Relaxed surfaces of NaZnGe (P4/nmm)

Miller indices refer to the conventional cell with roughly a = 4.1 Å, c = 7.4 Å. A slab's termination, or an adsorbate's site, needn't be the most stable one. Unless it was free, the lattice is the bulk crystal's, which may come from another functional.

A (001) slab (2 Ge, 2 Na and 2 Zn atoms), relaxed in RPBE:
6
Lattice="4.1555 0 0 0 4.1555 0 0 0 20.2463" pbc="T T F"
Na 3.117 3.117 7.482
Ge 1.039 1.039 8.443
Zn 3.117 1.039 10.123
Zn 1.039 3.117 10.123
Ge 3.117 3.117 11.803
Na 1.039 1.039 12.764

A (001) slab with H added as an adsorbate (4 Ge, 1 H, 4 Na and 4 Zn atoms), relaxed in RPBE with the first 8 atoms held:
13
Lattice="4.1555 4.1555 0 -4.1555 4.1555 0 0 0 20.2463" pbc="T T F"
Na -1.039 3.117 6.232
Na 3.117 3.117 6.232
Ge 1.039 1.039 7.193
Ge 1.039 5.194 7.193
Zn -1.039 1.039 8.873
Zn -3.117 3.117 8.873
Zn 1.039 3.117 8.873
Zn -1.039 5.194 8.873
Ge 3.117 3.117 10.423
Ge -1.039 3.117 10.638
Na 1.039 1.039 11.476
Na 1.039 5.194 11.476
H 3.117 3.117 12.051

A (001) slab with OH added as an adsorbate (4 Ge, 1 H, 4 Na, 1 O and 4 Zn atoms), relaxed in RPBE with the first 8 atoms held:
14
Lattice="4.1555 4.1555 0 -4.1555 4.1555 0 0 0 20.2463" pbc="T T F"
Na -1.039 3.117 6.232
Na 3.117 3.117 6.232
Ge 1.039 1.039 7.193
Ge 1.039 5.194 7.193
Zn -1.039 1.039 8.873
Zn -3.117 3.117 8.873
Zn 1.039 3.117 8.873
Zn -1.039 5.194 8.873
Ge 3.112 3.117 10.398
Ge -0.999 3.117 10.619
Na -3.188 5.052 11.589
Na 0.968 5.337 11.589
O -0.358 7.272 12.338
H 3.038 3.117 12.942

A (001) slab with OH added as an adsorbate (4 Ge, 1 H, 4 Na, 1 O and 4 Zn atoms), relaxed in RPBE with the first 8 atoms held:
14
Lattice="4.1555 4.1555 0 -4.1555 4.1555 0 0 0 20.2463" pbc="T T F"
Na -1.039 3.117 6.232
Na 3.117 3.117 6.232
Ge 1.039 1.039 7.193
Ge 1.039 5.194 7.193
Zn -1.039 1.039 8.873
Zn -3.117 3.117 8.873
Zn 1.039 3.117 8.873
Zn -1.039 5.194 8.873
Ge 3.133 3.133 10.392
Ge -1.074 3.081 10.626
Na 1.168 1.168 11.592
Na 0.971 5.126 11.566
O 2.767 2.767 12.359
H 3.322 3.322 12.93

A (001) slab with OH added as an adsorbate (4 Ge, 1 H, 4 Na, 1 O and 4 Zn atoms), relaxed in RPBE with the first 8 atoms held:
14
Lattice="4.1555 4.1555 0 -4.1555 4.1555 0 0 0 20.2463" pbc="T T F"
Na -1.039 3.117 6.232
Na 3.117 3.117 6.232
Ge 1.039 1.039 7.193
Ge 1.039 5.194 7.193
Zn -1.039 1.039 8.873
Zn -3.117 3.117 8.873
Zn 1.039 3.117 8.873
Zn -1.039 5.194 8.873
Ge 3.117 3.117 10.38
Ge -1.039 3.117 10.612
Na 1.039 1.039 11.616
Na 1.039 5.194 11.616
O 3.117 3.117 12.418
H 3.117 3.117 13.387
